Relaxed point defects in SrAl2O4 (P63)

Each is one defect in a periodic cell, named by the atoms that it adds and removes. Nearby atoms may have rearranged, and its site needn't be the most stable one. Unless it was free, the lattice is the bulk crystal's, which may come from another functional.

One interstitial F atom (Al36FO72Sr18, charge -1), loosely relaxed in r2SCAN:
127
Lattice="8.9048 0 -8.4006 -4.4524 7.7118 -8.4006 4.4524 7.7118 8.4006" pbc="T T T"
Sr 4.438 7.714 -16.765
Sr 4.454 7.747 -12.605
Al 2.886 5.242 -10.94
O 4.509 5.902 -10.85
Al -1.517 7.57 -10.878
Al 7.349 7.581 -10.851
Al 3.11 10.323 -10.858
O 2.889 8.585 -10.72
O 5.953 8.642 -10.738
O 7.32 11.251 -10.564
O 6.097 3.463 -10.542
O -0.019 8.424 -10.523
Al 5.823 5.118 -10.007
O 1.659 6.045 -10.004
Al 1.525 7.789 -9.957
Al 6.03 10.206 -9.965
O 7.257 6.114 -9.889
O 4.445 10.959 -9.911
O 5.196 4.957 -8.38
Sr 0.082 10.145 -8.387
Sr 0.028 5.226 -8.295
Sr 8.937 5.18 -8.272
Sr 4.341 7.693 -8.34
O 1.693 8.176 -8.272
O 6.498 9.819 -8.318
Sr 4.467 12.894 -8.27
Al 5.788 5.121 -6.742
Al 6.013 10.141 -6.674
O 7.345 14.488 -6.567
O 8.843 1.78 -6.481
O 1.599 4.204 -6.512
O 7.295 4.246 -6.463
O 6.007 6.846 -6.531
O -0.072 7.018 -6.485
Al 1.514 7.858 -6.475
O 4.368 9.526 -6.537
O 2.953 6.769 -6.371
O -2.984 6.862 -6.444
O 5.999 11.882 -6.4
O 2.896 12.11 -6.362
O 8.935 6.998 -6.314
O 1.476 9.65 -6.193
Al 3.006 10.417 -5.891
Al 7.491 2.63 -5.772
O 4.506 4.359 -5.84
Al 2.932 5.114 -5.801
O 8.873 12.136 -5.755
Al 7.3 12.911 -5.812
O 6.073 1.611 -5.69
Al -1.554 7.592 -5.746
Al 7.371 7.584 -5.729
O 7.204 9.327 -5.67
O -1.708 9.335 -5.602
F 1.462 7.788 -4.518
Sr 8.891 5.139 -4.393
Sr 0.121 5.289 -4.392
Sr 4.43 12.799 -4.32
Sr 4.26 7.731 -4.155
O 3.366 10.475 -4.172
O 6.826 13.262 -4.173
O 8.025 2.883 -4.122
O -0.783 2.979 -4.112
O 2.547 5.112 -4.101
O -1.593 6.997 -4.098
O 7.309 6.951 -4.097
Sr 0.13 10.171 -4.083
Sr 4.377 2.621 -4
Sr 8.923 10.269 -4.042
Al -1.282 2.634 -2.468
Al 11.764 5.272 -2.484
Al 7.323 7.557 -2.461
O 1.56 0.945 -2.382
Al 2.878 5.176 -2.399
O 11.776 8.609 -2.417
O 5.957 8.664 -2.409
Al 3.098 10.333 -2.449
O 0.03 13.654 -2.386
O 4.45 5.948 -2.259
O 8.839 8.424 -2.152
O 2.94 8.616 -2.156
O 7.375 11.224 -2.189
O 6.063 3.472 -2.126
O -0.079 8.481 -2.1
O 1.602 11.177 -2.084
O 2.935 3.499 -1.905
O 4.494 11.052 -1.678
O 1.6 6.103 -1.636
Al 1.477 7.851 -1.564
Al 10.42 7.875 -1.585
Al 6.038 10.221 -1.627
Al 1.335 12.838 -1.565
Al 1.619 2.433 -1.465
Al 5.775 5.089 -1.493
O 10.599 6.134 -1.487
O 2.779 13.821 -1.524
O 0.022 3.165 -1.412
O 7.179 6.143 -1.43
Sr -0.01 10.304 -0.151
Sr 8.888 10.32 -0.131
Sr 4.434 7.72 0.01
O 6.447 9.796 0.026
O 1.53 8.376 0.113
O 10.556 8.5 0.056
O 0.735 12.683 0.072
O 2.044 1.913 0.155
O 5.22 4.849 0.151
Al 10.446 7.892 1.701
Al 6.02 10.164 1.685
Al 1.285 12.843 1.725
Al 1.572 2.41 1.765
Al 5.773 5.161 1.776
Al 1.538 7.864 1.776
O 2.92 6.78 1.883
O 5.985 6.905 1.9
O 8.929 7.039 1.936
O 4.398 9.526 1.875
O 1.623 4.163 1.98
O 2.8 11.979 1.962
Al 7.416 7.619 2.615
Al 2.881 5.208 2.657
O 1.692 9.323 2.743
O 7.231 9.364 2.671
Al 3.091 10.387 2.657
O 4.496 4.555 2.816
Sr 4.465 7.709 4.177
O 2.343 5.598 4.279
O 7.394 7.02 4.263

One interstitial F atom (Al36FO72Sr18, charge +1), loosely relaxed in r2SCAN:
127
Lattice="8.9048 0 -8.4006 -4.4524 7.7118 -8.4006 4.4524 7.7118 8.4006" pbc="T T T"
Sr 4.576 7.634 -12.804
O 2.852 8.441 -11.059
Al 3.008 10.159 -11.061
Al 2.875 5.201 -10.967
O 4.518 5.835 -10.976
Al 7.432 7.479 -11.039
O 6.035 8.555 -10.96
Al -1.602 7.577 -10.785
O 7.165 11.27 -10.759
Al 7.321 13.015 -10.796
Al 7.586 2.535 -10.73
O -0.056 8.385 -10.604
O 6.097 3.438 -10.532
O 1.632 6.032 -10.05
Al 1.525 7.774 -10.109
Al 6.183 10.031 -10.092
Al 5.823 5.108 -10.046
O 7.289 6.072 -9.998
F 4.419 10.557 -9.968
Sr 4.417 2.656 -8.462
O 1.846 8.395 -8.5
O 6.505 9.619 -8.457
Sr 0.066 10.14 -8.456
O 5.178 5.039 -8.413
Sr 4.468 7.649 -8.422
Sr -4.391 7.755 -8.361
Sr -0.052 5.087 -8.207
Sr 8.971 5.228 -8.204
Sr 8.865 10.268 -7.911
Al 5.754 5.144 -6.752
Al 1.619 7.885 -6.828
Al 6.015 10.102 -6.836
O 6.186 11.846 -6.785
O 0.048 7.122 -6.693
O 4.393 9.511 -6.702
O 7.25 4.247 -6.567
O -2.85 6.797 -6.608
O 2.942 6.779 -6.554
O 8.9 1.807 -6.467
O 6.014 6.865 -6.527
O 7.352 14.528 -6.449
O 1.554 4.162 -6.279
O 8.965 6.954 -6.173
O 2.917 12.008 -6.192
Al -1.427 7.536 -5.858
O 1.627 9.395 -5.924
O 8.905 12.167 -5.886
Al 7.278 12.863 -5.87
Al 7.566 2.716 -5.782
O 4.443 4.436 -5.819
Al 2.868 5.219 -5.772
O 7.288 9.356 -5.843
Al 3.127 10.307 -5.805
O 6.147 1.688 -5.697
Al 7.387 7.591 -5.734
O -1.685 9.261 -5.663
O -1.479 6.825 -4.258
Sr 9.033 5.324 -4.164
Sr 4.453 7.681 -4.165
O 3.751 10.262 -4.173
O 6.747 12.892 -4.214
Sr 4.382 2.562 -4.099
O 8.099 3.057 -4.131
Sr 0.069 4.944 -4.078
O 2.509 5.638 -4.111
O 7.188 7.047 -4.075
Sr 0.026 10.273 -4.104
Sr 8.912 10.435 -4.031
Sr 4.267 12.82 -3.955
Al 2.935 5.273 -2.455
Al 7.355 7.786 -2.524
Al 3.17 10.249 -2.519
O 1.737 11.268 -2.515
O 0.018 8.363 -2.412
O 5.942 8.765 -2.359
O 4.591 5.858 -2.265
O 8.937 8.508 -2.347
O 5.983 3.223 -2.183
O 2.885 3.525 -2.234
O 1.497 0.932 -2.058
O 2.942 8.563 -2.125
O 7.42 11.227 -2.071
O 11.828 8.559 -1.895
O 0.005 13.59 -1.925
O 7.576 5.307 -1.832
O 0.028 3.349 -1.553
Al 5.852 4.874 -1.573
O 10.417 6.056 -1.576
Al 1.453 7.824 -1.563
Al 6.024 10.304 -1.555
O 4.46 11.077 -1.644
Al 1.607 2.589 -1.483
O 1.694 6.075 -1.527
Al 10.301 7.804 -1.47
Al 1.471 12.689 -1.53
O 2.862 13.771 -1.535
O 7.221 6.619 -1.157
Sr 4.559 7.667 -0.02
O 5.464 4.68 0.103
O 1.246 8.291 0.098
O 6.446 9.889 0.09
O 1.37 12.185 0.131
O 2.078 2.394 0.181
O 10.004 8.168 0.216
Sr 8.885 5.413 0.385
Al 1.518 7.825 1.749
Al 5.846 5.069 1.765
O 2.919 6.782 1.783
O 6.134 6.8 1.759
O 4.381 9.484 1.842
Al 6.003 10.144 1.76
Al 1.479 12.759 1.775
Al 1.61 2.52 1.856
Al 10.382 7.865 1.905
O 1.582 4.224 2.302
O 2.93 11.983 2.387
O 8.984 6.951 2.47
O 1.578 9.386 2.581
O 4.483 4.509 2.699
Al 2.925 5.292 2.701
Al 7.352 7.557 2.748
O 7.216 9.302 2.703
Al 3.096 10.264 2.718
O 2.63 5.856 4.349
O 6.991 7.034 4.378
Sr 4.462 7.707 4.427
O 3.633 10.213 4.39

One interstitial Na atom (Al72NaO144Sr36, charge +1), relaxed in r2SCAN:
253
Lattice="13.3572 7.7118 0 0 15.4236 0 0 0 16.8012" pbc="T T T"
O 5.727 4.366 0.035
Sr 0.014 15.375 0.027
O 10.941 17.471 0.041
O 1.758 2.013 0.056
Sr 4.17 2.462 0.086
O 10.359 8.375 0.125
O 1.564 8.471 0.094
O 6.467 9.85 0.083
O 0.784 12.601 0.098
O 9.738 12.578 0.096
O 6.096 16.288 0.123
Na 7.353 18.136 0.133
Sr 8.999 5.355 0.185
Sr 4.46 12.852 0.162
Sr 13.332 12.883 0.158
O 6.103 6.735 1.641
Al 1.502 2.411 1.739
Al 5.879 4.993 1.676
Al 1.562 7.865 1.734
Al 1.332 12.818 1.747
Al 6.07 15.579 1.742
Al 10.489 17.859 1.685
O 2.936 6.762 1.797
Al 10.442 7.869 1.8
Al 6.03 10.147 1.752
Al 10.245 12.789 1.759
O 7.413 14.458 1.795
O 8.834 17.243 1.768
O 4.416 9.472 1.895
O 10.494 14.524 1.903
O 1.59 14.554 1.874
O 4.536 14.732 1.949
O 10.521 19.597 1.945
O 11.822 22.204 1.865
O 1.577 4.154 1.978
O 0.062 6.988 2.065
O 13.3 9.418 2.05
O 6.028 11.879 2.07
O 11.757 11.938 2.053
O 2.839 11.954 2.051
O 8.968 6.965 2.161
O 7.363 19.619 2.205
O 4.455 4.401 2.51
O 2.899 17.077 2.497
Al 2.888 5.189 2.558
Al 7.354 7.527 2.597
Al 7.332 12.923 2.631
Al 2.995 15.322 2.57
Al 11.778 20.624 2.624
O 7.226 9.272 2.684
Al 3.1 10.323 2.673
Al 11.979 10.332 2.736
O 0.02 12.197 2.73
O 8.91 12.16 2.7
Al 11.868 15.297 2.657
O 11.674 17.037 2.682
O 1.692 9.284 2.76
O 10.56 9.317 2.766
O 6.217 16.97 2.819
Al 7.641 17.992 2.815
Sr 0.035 5.175 4.086
Sr 4.458 12.878 4.08
Sr 8.889 5.176 4.176
O 2.483 5.548 4.224
O 7.088 6.929 4.226
Sr 4.43 7.697 4.234
O 2.943 14.829 4.239
Sr 13.346 23.094 4.224
O 3.69 10.556 4.308
O 6.873 13.351 4.271
O 11.768 14.731 4.313
Sr 8.969 15.368 4.288
Sr 4.451 17.97 4.34
O 11.306 20.994 4.267
Sr 8.879 10.264 4.361
O 12.52 10.624 4.369
Sr 13.347 17.962 4.363
O 8.34 18.156 4.384
Al 2.89 5.226 5.898
Al 7.314 7.522 5.868
Al 3.143 10.284 5.946
Al 7.321 12.965 5.922
Al 2.943 15.283 5.923
Al 11.787 20.648 5.914
Al 12.027 10.285 6.006
O 0.052 13.604 6.047
O 8.964 13.579 6.041
Al 11.829 15.242 5.987
Al 7.664 17.961 5.995
O 1.534 0.891 6.11
O 4.508 5.878 6.068
O 8.862 8.341 6.056
O 2.891 8.545 6.054
O 11.798 8.54 6.087
O 5.96 8.607 6.11
O 7.386 16.234 6.117
O 6.141 18.853 6.144
O 2.868 3.49 6.198
O 1.627 11.138 6.235
O 7.295 11.225 6.208
O 10.438 16.295 6.175
O 11.797 18.914 6.214
O 10.502 11.107 6.336
O 13.329 16.12 6.273
O 4.438 16.157 6.259
Al 5.87 5.052 6.793
O 1.644 6.041 6.822
O 7.313 6.043 6.81
Al 1.52 7.788 6.828
Al 10.373 7.783 6.774
Al 1.401 12.792 6.806
O 2.857 13.765 6.794
Al 1.594 2.468 6.869
Al 6.03 10.186 6.859
Al 10.274 12.771 6.867
O 11.727 13.75 6.903
O 6.119 13.783 6.902
Al 5.972 15.527 6.86
Al 10.54 17.888 6.903
O 10.56 21.465 6.856
O 4.433 10.897 6.961
O 13.351 10.875 6.992
O 8.934 18.591 7.022
Sr 0.11 10.271 8.267
Sr 8.913 10.286 8.278
Sr 4.487 17.977 8.253
Sr 4.452 7.706 8.434
O 10.363 8.343 8.431
Sr 0.001 15.401 8.397
Sr 8.903 15.388 8.407
O 2.109 2.131 8.509
O 5.351 4.832 8.45
O 1.661 8.333 8.486
O 6.526 9.823 8.502
O 0.879 12.626 8.469
O 9.657 12.625 8.502
O 6.066 16.124 8.505
O 11.111 17.548 8.522
Sr 0.025 5.129 8.575
Sr 4.46 12.849 8.555
Sr 8.923 20.565 8.562
Al 5.808 5.091 10.119
Al 10.412 7.844 10.102
Al 6.039 10.147 10.149
Al 1.341 12.842 10.14
Al 10.225 12.839 10.143
O 8.884 17.207 10.115
Al 10.524 17.851 10.138
Al 1.595 2.437 10.151
O 6.021 6.833 10.241
Al 1.559 7.843 10.162
O 13.318 9.498 10.222
Al 6.017 15.578 10.166
O 11.813 22.212 10.225
O 4.411 9.493 10.265
O 7.396 14.501 10.311
O 1.566 14.573 10.32
O 10.478 14.567 10.289
O 2.944 6.784 10.379
O 2.845 11.973 10.447
O 11.736 11.966 10.388
O 4.505 14.711 10.442
O 10.492 19.595 10.441
O 1.585 4.175 10.494
O 7.319 4.251 10.46
O 0.06 6.977 10.474
O 8.935 6.968 10.495
O 6.046 11.887 10.458
O 10.521 9.343 11.003
Al 3.078 10.324 11.029
Al 11.972 10.325 10.972
Al 7.609 18.019 10.981
Al 11.778 20.65 11.015
O 4.482 4.436 11.054
Al 2.906 5.185 11.087
Al 7.378 7.572 11.058
O 7.223 9.314 11.139
O 1.623 9.351 11.055
O 0.004 12.192 11.067
O 8.925 12.214 11.143
Al 7.33 12.932 11.07
Al 2.968 15.299 11.074
Al 11.867 15.272 11.078
O 6.163 17.034 11.142
O 2.772 1.611 11.151
O 11.654 17.008 11.189
Sr 8.911 5.149 12.419
Sr 4.465 12.825 12.431
Sr 0.055 5.088 12.5
Sr 4.459 7.697 12.644
Sr 13.349 7.743 12.595
O 12.506 10.492 12.63
Sr 8.934 15.415 12.569
O 8.374 18.148 12.567
O 7.225 6.961 12.7
Sr 8.902 10.297 12.734
O 3.633 10.515 12.679
O 6.851 13.32 12.716
O 11.771 14.624 12.71
O 2.934 14.692 12.72
Sr 13.341 18.019 12.739
O 11.331 21.062 12.662
Sr 4.445 2.577 12.771
O 2.527 5.495 12.774
Al 7.665 18.037 14.142
O 6.234 3.618 14.236
Al 7.357 7.583 14.331
Al 3.118 10.314 14.333
Al 12.02 10.337 14.297
Al 11.808 15.285 14.328
Al 11.779 20.721 14.316
O 1.538 0.982 14.363
Al 7.313 13.033 14.374
Al 2.91 15.299 14.356
O 7.309 16.353 14.448
O 10.424 16.368 14.418
Al 2.893 5.26 14.469
O 2.892 8.576 14.498
O 5.982 8.674 14.465
O 0.042 13.664 14.477
O 8.938 13.685 14.525
O 8.875 8.455 14.577
O 11.819 8.616 14.564
O 1.621 11.196 14.637
O 10.517 11.199 14.603
O 13.311 16.169 14.612
O 11.749 18.986 14.635
O 7.326 11.291 14.671
O 4.382 16.197 14.747
O 2.906 3.533 14.821
O 4.489 5.94 14.767
Al 1.517 2.512 15.198
Al 5.93 5.041 15.218
Al 10.397 7.869 15.245
Al 6.029 10.244 15.232
O 13.352 11.085 15.151
Al 10.277 12.815 15.24
Al 10.468 17.923 15.214
O 1.621 6.115 15.319
O 10.579 6.129 15.281
Al 1.483 7.858 15.253
O 4.437 10.967 15.287
Al 1.367 12.827 15.256
Al 5.958 15.625 15.284
O 8.857 18.652 15.311
O 7.274 6.168 15.356
O 2.763 13.877 15.373
O 6.138 13.882 15.37
O 11.652 13.891 15.382
Sr 8.869 10.3 16.649
Sr 13.329 18.015 16.626
Sr 4.467 7.812 16.754
Sr 9.066 15.275 16.78

One interstitial N atom (Al36NO72Sr18, charge -3), loosely relaxed in r2SCAN:
127
Lattice="8.9048 0 -8.4006 -4.4524 7.7118 -8.4006 4.4524 7.7118 8.4006" pbc="T T T"
Sr 4.301 7.754 -12.373
Al 7.332 12.881 -11.007
Al 7.264 7.557 -10.871
Al 2.861 5.197 -10.816
O -0.032 8.411 -10.768
O 6.067 3.424 -10.647
O 7.509 11.157 -10.633
O 2.808 8.389 -10.506
O 5.93 8.621 -10.532
O 4.446 5.866 -10.442
Al 3.059 10.237 -10.398
O 4.656 11.205 -10.442
Al 6.077 10.303 -10.062
O 1.474 5.891 -10.036
O 7.319 6.035 -9.99
Al 1.336 7.635 -9.964
Al 5.882 5.022 -9.916
Sr 0.201 10.224 -8.618
N 3.002 10.227 -8.515
Sr 8.853 10.38 -8.464
Sr 4.407 7.935 -8.394
Sr 4.427 12.618 -8.368
O 0.844 7.845 -8.289
O 6.393 10.136 -8.342
O 5.679 4.585 -8.248
Sr 8.824 5.105 -8.14
Sr -0.025 5.292 -8.133
O 6.14 6.824 -6.686
O -2.742 6.852 -6.693
Al 3.017 10.279 -6.735
Al 5.866 5.092 -6.597
O 2.864 6.794 -6.638
Al 1.406 7.777 -6.641
Al 6.086 10.205 -6.623
O 8.92 1.859 -6.516
O 7.446 14.558 -6.474
O 1.603 4.195 -6.267
O 6.092 11.933 -6.283
O 4.555 9.483 -6.246
O 2.851 12.009 -6.243
O 7.347 4.28 -6.058
O 8.981 6.883 -6.131
O 6.031 1.706 -6.036
O 1.672 9.365 -5.965
O 0.07 6.932 -5.868
O 7.418 9.332 -5.878
Al 7.413 7.569 -5.752
O 8.959 12.193 -5.756
Al 7.536 2.559 -5.684
O 4.463 4.551 -5.714
Al 2.875 5.289 -5.737
Al -1.551 7.587 -5.656
O -1.608 9.341 -5.685
Al 7.392 12.974 -5.739
Sr 4.464 12.604 -4.397
O -0.841 3.08 -4.181
O 11.107 5.38 -4.198
Sr 4.623 2.579 -4.092
O 2.48 5.754 -4.094
O -1.983 6.976 -4.078
O 7.119 7.122 -4.092
Sr 4.34 8.072 -4.089
Sr 0.296 10.322 -4.117
Sr 8.944 10.266 -4.074
O 7.018 13.324 -4.082
O 7.79 2.441 -3.974
Sr 8.659 5.003 -3.972
Sr 0.045 5.332 -3.935
O 3.845 10.466 -3.713
Al -1.312 2.587 -2.573
O 11.763 8.563 -2.612
O 0.053 13.563 -2.576
Al 2.911 15.241 -2.577
O 1.542 0.927 -2.485
Al 2.894 5.313 -2.448
Al 7.321 7.584 -2.422
O -0.056 8.324 -2.381
O 6.008 3.558 -2.284
O 2.862 3.56 -2.224
O 4.459 6.032 -2.183
O 8.891 8.37 -2.195
O 7.308 11.168 -2.167
O 5.962 8.624 -2.084
Al 3.187 10.308 -2.142
O 2.842 8.569 -2.005
O 1.645 11.157 -1.965
Al 10.485 7.76 -1.713
Al 1.625 2.456 -1.623
O 1.543 6.028 -1.557
O 10.638 6.028 -1.591
O 7.284 6.061 -1.555
Al 1.311 12.843 -1.592
O -0.007 3.14 -1.522
Al 5.8 5.115 -1.525
Al 1.375 7.776 -1.503
O 2.723 13.868 -1.492
Al 6.058 10.217 -1.36
O 4.442 10.813 -1.011
O 10.751 8.346 -0.084
Sr 9.078 10.154 -0.108
Sr 0.073 0.052 0.003
O 2.087 1.946 -0.002
Sr 4.492 7.714 0.016
O 0.584 12.774 0.012
O 5.252 4.927 0.133
O 1.176 8.277 0.155
O 6.709 9.855 0.229
Al 1.677 2.405 1.646
Al 10.507 7.85 1.582
Al 1.305 12.866 1.617
O 1.743 4.151 1.711
O 2.732 11.868 1.739
Al 5.81 5.149 1.775
O 8.97 7.045 1.829
Al 1.479 7.829 1.819
Al 6.114 10.174 1.843
O 2.92 6.819 1.893
O 6.041 6.896 1.864
O 4.489 9.484 1.958
Al 2.829 5.196 2.585
Al 7.481 7.562 2.613
Al 3.122 10.388 2.585
O 1.72 9.323 2.701
O 4.48 4.607 2.784
O 7.257 9.291 2.848
Sr 4.545 7.667 4.035
O 7.377 6.842 4.214

One interstitial N atom (Al36NO72Sr18, charge -1), loosely relaxed in r2SCAN:
127
Lattice="8.9048 0 -8.4006 -4.4524 7.7118 -8.4006 4.4524 7.7118 8.4006" pbc="T T T"
Sr 4.429 7.692 -16.735
Sr 4.394 7.61 -12.612
Al 7.569 2.586 -10.856
Al -1.574 7.558 -10.851
Al 7.322 7.557 -10.883
Al 3.083 10.306 -10.873
Al 2.832 5.278 -10.846
O 2.816 8.573 -10.783
O 5.936 8.632 -10.845
Al 7.278 12.947 -10.845
O 6.062 3.459 -10.574
O 4.45 5.936 -10.648
O -0.083 8.449 -10.539
O 7.254 11.215 -10.507
Al 5.958 10.14 -9.966
Al 5.795 5.08 -9.936
O 1.615 6.102 -9.88
O 7.206 6.118 -9.877
Al 1.467 7.845 -9.949
O 4.393 10.919 -9.895
Sr 4.448 7.657 -8.384
Sr 8.697 10.355 -8.41
O 5.249 4.825 -8.287
O 1.598 8.463 -8.309
O 6.305 9.557 -8.343
Sr 4.548 12.848 -8.256
Sr -0.043 5.148 -8.229
Sr 8.893 5.159 -8.227
O 6.935 12.181 -7.504
Al 1.544 7.863 -6.662
Al 5.974 10.012 -6.673
Al 5.768 5.103 -6.641
O 2.899 6.752 -6.554
O 8.854 1.81 -6.524
O 6.021 6.832 -6.518
O -2.866 6.869 -6.54
O 1.58 4.158 -6.364
O 7.302 4.29 -6.372
O 0.039 6.99 -6.381
O 4.378 9.331 -6.378
O 2.807 11.895 -6.434
O 8.98 6.934 -6.318
N 5.931 11.819 -6.341
O 7.422 14.64 -6.345
O 6.038 1.718 -5.792
Al 7.523 2.654 -5.77
Al 2.857 5.206 -5.752
Al 7.426 7.543 -5.76
Al -1.492 7.599 -5.756
O 7.332 9.288 -5.809
Al 7.353 12.936 -5.823
O 4.452 4.494 -5.654
O -1.652 9.34 -5.695
Al 3.067 10.301 -5.73
O 1.642 9.28 -5.635
O 8.991 12.3 -5.537
Sr -0.006 5.131 -4.359
Sr 4.493 12.866 -4.426
Sr 8.963 5.155 -4.277
Sr 4.385 7.717 -4.186
O 8.036 2.882 -4.117
O 2.378 5.615 -4.111
O -1.579 6.96 -4.126
O 7.33 6.997 -4.099
O 3.615 10.596 -4.089
O 6.878 13.305 -4.109
Sr 4.429 2.577 -4.032
Sr -0.033 10.292 -4.009
Sr 8.84 10.315 -4.043
Al 7.332 7.58 -2.453
O 1.497 0.933 -2.352
Al 2.833 5.3 -2.448
O 11.749 8.567 -2.355
O 5.946 8.661 -2.36
Al 3.098 10.339 -2.438
O 4.464 5.94 -2.337
O 2.85 8.603 -2.292
O 2.819 3.558 -2.151
O -0.092 8.441 -2.167
O 1.585 11.202 -2.181
O -0.035 13.646 -2.186
O 6.031 3.467 -2.15
O 8.81 8.497 -2.137
O 7.293 11.254 -2.121
O 10.382 6.089 -1.73
Al 5.795 5.112 -1.559
Al 10.355 7.825 -1.613
Al 1.552 2.485 -1.549
O 1.645 6.142 -1.469
O 7.201 6.142 -1.464
Al 1.448 7.894 -1.516
Al 6.008 10.204 -1.537
Al 1.342 12.799 -1.496
O 2.751 13.84 -1.454
O -0.043 3.206 -1.443
O 4.418 10.933 -1.443
Sr 4.432 2.588 -0.128
Sr 8.906 10.226 -0.12
Sr 4.455 7.692 0.015
O 2.044 2.072 0.082
O 5.186 4.918 0.072
O 10.516 8.316 0.063
O 1.492 8.489 0.131
O 6.492 9.774 0.098
O 0.883 12.535 0.163
Al 1.582 2.431 1.733
Al 5.783 5.096 1.706
Al 6.019 10.131 1.747
Al 1.536 7.872 1.762
Al 10.449 7.892 1.763
Al 1.364 12.836 1.805
O 2.924 6.785 1.852
O 6.016 6.829 1.887
O 4.397 9.476 1.878
O 1.597 4.173 1.995
O 8.942 7.028 2.059
O 2.869 11.966 2.109
Al 2.897 5.196 2.593
O 4.471 4.436 2.658
Al 7.387 7.584 2.664
O 7.216 9.324 2.738
Al 3.09 10.314 2.683
O 1.67 9.294 2.788
Sr 4.413 7.678 4.242
O 2.505 5.529 4.26
O 7.299 6.97 4.304
O 3.698 10.53 4.314

One interstitial N atom (Al36NO72Sr18, charge +1, atomic moments summing to 1.5 μB), loosely relaxed in r2SCAN:
127
Lattice="8.9048 0 -8.4006 -4.4524 7.7118 -8.4006 4.4524 7.7118 8.4006" pbc="T T T"
Sr 4.505 7.597 -12.807
O 2.671 8.465 -11.245
Al 2.911 10.168 -11.227
Al 2.819 5.189 -10.962
Al 7.487 7.5 -11.026
O 6.043 8.525 -11.029
O 4.444 5.874 -10.883
Al -1.663 7.569 -10.781
Al 7.291 12.974 -10.806
Al 7.548 2.526 -10.738
O 7.261 11.22 -10.712
O 6.045 3.42 -10.586
O -0.118 8.389 -10.589
Al 5.792 5.088 -10.069
O 7.27 6.031 -10.099
Al 1.482 7.768 -10.15
Al 6.213 9.985 -10.142
O 1.578 6.028 -10.033
N 4.308 10.548 -9.884
O 3.866 10.999 -8.826
O 1.928 8.461 -8.596
O 6.457 9.597 -8.486
Sr 0.101 10.173 -8.526
O 5.251 4.96 -8.404
Sr 4.499 7.657 -8.405
Sr -4.409 7.66 -8.344
Sr 8.907 10.216 -8.336
Sr -0.022 5.088 -8.199
Sr 8.927 5.189 -8.235
O 0.019 7.256 -6.896
Al 1.631 7.942 -6.928
Al 6.061 10.162 -6.856
O 6.187 11.907 -6.795
Al 5.776 5.158 -6.74
O 8.917 1.851 -6.617
O 2.915 6.798 -6.634
O 6.049 6.886 -6.618
O 7.304 4.331 -6.462
O 4.49 9.488 -6.512
O -2.839 6.852 -6.446
O 7.347 14.57 -6.407
O 8.979 7.003 -6.341
O 1.549 4.211 -6.243
O 2.937 12.057 -6.202
O 1.663 9.432 -5.991
Al -1.356 7.621 -5.874
O 7.376 9.41 -5.95
O 6.153 1.776 -5.76
Al 7.617 2.726 -5.846
O 4.451 4.517 -5.783
Al 2.867 5.282 -5.777
Al 7.413 7.655 -5.849
Al 3.151 10.361 -5.8
Al 7.263 12.893 -5.827
O -1.653 9.345 -5.69
O 8.912 12.3 -5.636
Sr 8.958 5.333 -4.324
O -1.093 6.996 -4.261
O 8.233 2.977 -4.204
O 7.224 7.15 -4.185
Sr 4.454 7.736 -4.176
O 6.666 12.983 -4.194
Sr 4.343 2.607 -4.132
O 2.512 5.75 -4.13
Sr 0.095 10.243 -4.121
Sr 8.851 10.307 -4.077
O 3.606 10.435 -4.113
Sr 0.119 4.918 -4.018
Sr 4.242 12.88 -3.975
Al 2.894 5.317 -2.477
Al 7.339 7.574 -2.496
Al 3.111 10.251 -2.455
O 2.775 3.556 -2.356
O 6.026 3.441 -2.349
O 2.899 8.525 -2.293
O 4.505 5.931 -2.196
O 8.866 8.423 -2.248
O 5.954 8.617 -2.229
O 1.607 11.136 -2.198
O -0.06 8.483 -2.091
O 7.356 11.194 -2.14
O 1.442 0.911 -2.013
O -0.017 13.608 -2.04
O 11.775 8.552 -1.894
Al 5.878 5.039 -1.578
O 7.316 6.038 -1.64
O 1.596 6.077 -1.564
Al 1.485 7.829 -1.55
O 2.833 13.728 -1.563
Al 1.575 2.589 -1.505
O -0.021 3.325 -1.528
O 10.431 6.006 -1.525
Al 6.025 10.222 -1.538
O 4.433 10.957 -1.543
Al 1.394 12.723 -1.482
Al 10.281 7.75 -1.45
Sr 8.881 10.319 -0.154
Sr 4.47 7.758 0.004
O 2.156 2.476 0.127
O 5.472 4.679 0.085
O 1.607 8.396 0.095
O 6.489 9.945 0.123
O 9.968 8.103 0.246
O 1.076 12.425 0.207
Sr 8.81 5.63 0.435
O 6.234 6.824 1.643
Al 5.863 5.098 1.737
Al 1.639 2.556 1.785
Al 1.582 7.87 1.755
O 4.382 9.546 1.831
Al 6.005 10.198 1.776
O 2.984 6.826 1.881
Al 10.381 7.906 1.944
Al 1.417 12.812 1.874
O 1.585 4.264 2.222
O 2.904 12.001 2.344
O 8.984 7.05 2.581
O 4.525 4.565 2.741
Al 2.934 5.289 2.707
O 7.174 9.34 2.749
O 1.616 9.363 2.674
Al 3.096 10.295 2.732
Al 7.321 7.603 2.768
O 2.525 5.785 4.35
O 6.9 7.046 4.373
Sr 4.379 7.699 4.436
O 3.655 10.236 4.4
